Relaxed crystal structures

Ca2HIO6 (P1), relaxed in r2SCAN:
{"group": "P1", "cell": {"a": 5.514, "b": 5.66, "c": 5.938, "alpha": 92.8, "beta": 116.15, "gamma": 118.34}, "sites": [["Ca", "1a", 0, 0, 0], ["Ca", "1a", 0.0322, 0.5093, 0.5386], ["H", "1a", 0.5688, 0.6481, 0.1761], ["I", "1a", 0.6097, 0.2981, 0.9141], ["O", "1a", 0.0401, 0.4159, 0.1457], ["O", "1a", 0.1955, 0.2255, 0.7327], ["O", "1a", 0.509, 0.972, 0.7124], ["O", "1a", 0.5194, 0.1343, 0.1555], ["O", "1a", 0.7363, 0.5315, 0.725], ["O", "1a", 0.7548, 0.6688, 0.1774]]}

Al(OH)3 (P212121), relaxed in r2SCAN:
{"group": "P2_12_12_1", "cell": {"a": 5.054, "b": 5.119, "c": 7.237}, "sites": [["Al", "4a", 0.7521, -0.0003, 0.0005], ["O", "4a", 0.3648, 0.4643, 0.2501], ["O", "4a", 0.9299, 0.3164, 0.0627], ["O", "4a", 0.9174, 0.3195, 0.4431], ["H", "4a", 0.4639, 0.3013, 0.2531], ["H", "4a", 0.922, 0.3294, 0.1984], ["H", "4a", 0.7887, 0.4556, 0.4779]]}

AlO(OH) (P212121), relaxed in r2SCAN:
{"group": "P2_12_12_1", "cell": {"a": 4.707, "b": 4.196, "c": 5.658}, "sites": [["Al", "4a", 0.2336, 0.9895, 0.8751], ["O", "4a", 0.5978, 0.2384, 0.8743], ["O", "4a", 0.8977, 0.7458, 0.8756], ["H", "4a", 0.723, 0.0338, 0.8772]]}

HBO2 (P212121), relaxed in r2SCAN:
{"group": "P2_12_12_1", "cell": {"a": 4.05, "b": 4.097, "c": 6.65}, "sites": [["B", "4a", 0.0339, 0.7506, 0.6381], ["O", "4a", 0.1736, 0.098, 0.0271], ["O", "4a", 0.1584, 0.4974, 0.7663], ["H", "4a", 1.0073, -0.0015, 0.1216]]}

HB3O5 (P21), relaxed in r2SCAN:
{"group": "P2_1", "cell": {"a": 4.611, "b": 4.219, "c": 6.769, "beta": 111.72}, "sites": [["B", "2a", 0.155, 0.409, 0], ["B", "2a", 0.3653, 0.4591, 0.3957], ["B", "2a", 0.0177, 0.9567, 0.3928], ["O", "2a", 0.149, 0.0522, 0.0072], ["O", "2a", 0.3726, 0.5218, 0.1967], ["O", "2a", 0.8013, 1.0042, 0.189], ["O", "2a", 0.0977, 0.6068, 0.4474], ["O", "2a", 0.3429, 0.1066, 0.4404], ["H", "2a", 0.3485, 0.9635, 0.1026]]}

H2B4O7 (P21), relaxed in r2SCAN:
{"group": "P2_1", "cell": {"a": 4.498, "b": 4.211, "c": 9.943, "beta": 103.19}, "sites": [["B", "2a", 0.4962, -0.0015, 0.587], ["B", "2a", 0.0619, 0, 0.7151], ["B", "2a", 0.1723, -0.0031, -0.0033], ["B", "2a", 0.7264, -0.0096, 0.1285], ["O", "2a", 0.2179, 0.0993, 0.6148], ["O", "2a", 0.7542, 0.0831, 0.6889], ["O", "2a", 0.2045, 0.1432, 0.8623], ["O", "2a", 0.8846, 0.1417, 0.0246], ["O", "2a", 0.4208, 0.0695, 0.1047], ["O", "2a", 0.8986, 0.1365, 0.2638], ["O", "2a", 0.5081, 0.1423, 0.4444], ["H", "2a", 0.6625, 0.0331, 0.4055], ["H", "2a", 0.0972, 0.0305, 0.2967]]}

H2B4O7 (P21), relaxed in r2SCAN:
{"group": "P2_1", "cell": {"a": 4.496, "b": 4.212, "c": 9.834, "beta": 101.49}, "sites": [["B", "2a", 0.48, 0, 0.5791], ["B", "2a", 0.0869, 0.9837, 0.7218], ["B", "2a", 0.1706, 1.0043, 0.9967], ["B", "2a", 0.7282, 0.011, 0.1374], ["O", "2a", 0.2147, 0.1146, 0.613], ["O", "2a", 0.745, 0.0696, 0.6948], ["O", "2a", 0.2017, 0.1533, 0.8605], ["O", "2a", 0.883, 0.1508, 0.0257], ["O", "2a", 0.411, 0.0622, 0.1074], ["O", "2a", 0.8724, 0.1521, 0.265], ["O", "2a", 0.5287, 0.1525, 0.4478], ["H", "2a", 0.687, 0.0595, 0.4], ["H", "2a", 0.2953, 0.752, 0.2501]]}

HB3O5 (P21), relaxed in r2SCAN:
{"group": "P2_1", "cell": {"a": 4.305, "b": 4.248, "c": 7.18, "beta": 109.14}, "sites": [["B", "2a", 0.1651, 0.0208, 0.001], ["B", "2a", 0.7841, -0.0082, 0.1973], ["B", "2a", 0.358, 0, 0.3899], ["O", "2a", 0.8681, 0.1649, 0.0304], ["O", "2a", 0.4448, 0.0696, 0.2032], ["O", "2a", 0.0391, 0.0897, 0.3718], ["O", "2a", 0.6001, 0.1499, 0.5636], ["O", "2a", 0.2167, 0.1627, 0.8417], ["H", "2a", 0.8208, 0.0534, 0.6001]]}

HB3O5 (P21), relaxed in r2SCAN:
{"group": "P2_1", "cell": {"a": 4.51, "b": 4.183, "c": 13.631, "beta": 90.89}, "sites": [["B", "2a", 0.5567, 0, 0.5563], ["B", "2a", 0.0162, 0.9853, 0.6574], ["B", "2a", 0.0559, 0.0046, 0.8533], ["B", "2a", 0.5724, 0.0052, 0.9491], ["B", "2a", 0.5989, 0.0049, 0.1428], ["B", "2a", 0.1049, 0.0105, 0.2424], ["O", "2a", 0.8369, 0.1164, 0.5804], ["O", "2a", 0.3453, 0.0704, 0.6376], ["O", "2a", 0.9714, 0.1553, 0.7553], ["O", "2a", 0.3533, 0.1534, 0.8782], ["O", "2a", 0.8598, 0.0776, 0.9264], ["O", "2a", 0.4975, 0.1527, 0.0476], ["O", "2a", 0.8992, 0.1527, 0.163], ["O", "2a", 0.4101, 0.0565, 0.2214], ["O", "2a", 0.0211, 0.153, 0.3325], ["O", "2a", 0.4473, 0.1512, 0.4629], ["H", "2a", 0.268, 0.0551, 0.4295], ["H", "2a", 0.5894, 0.7542, 0.3233]]}

HB3O5 (Pca21), relaxed in r2SCAN:
{"group": "Pca2_1", "cell": {"a": 4.624, "b": 13.574, "c": 4.136}, "sites": [["H", "4a", 0.0303, 0.0209, 0], ["B", "4a", 0.088, 0.1634, 0.1175], ["B", "4a", 0.0905, 0.7388, 0.1214], ["B", "4a", 0.091, 0.5488, 0.122], ["O", "4a", 0.0043, 0.0672, 0.1787], ["O", "4a", 0.0051, 0.6438, 0.1892], ["O", "4a", 0.1202, 0.1889, 0.7694], ["O", "4a", 0.1198, 0.5234, 0.7716], ["O", "4a", 0.12, 0.7643, 0.7717]]}

HB3O5 (P21/c), relaxed in r2SCAN:
{"group": "P2_1/c", "cell": {"a": 5.057, "b": 8.826, "c": 11.781, "beta": 128.54}, "sites": [["B", "4e", -0.0577, 0.7278, 0.2498], ["B", "4e", 0.2523, 0.9741, 0.315], ["B", "4e", 0.3518, 0.8211, 0.6005], ["O", "4e", -0.0083, 0.0751, 0.2427], ["O", "4e", 0.4172, 0.9753, 0.6048], ["O", "4e", -0.3821, 0.7788, 0.176], ["O", "4e", 0.2147, 0.8224, 0.3186], ["O", "4e", 0.032, 0.7691, 0.5217], ["H", "4e", -0.1346, 0.8497, 0.4712]]}
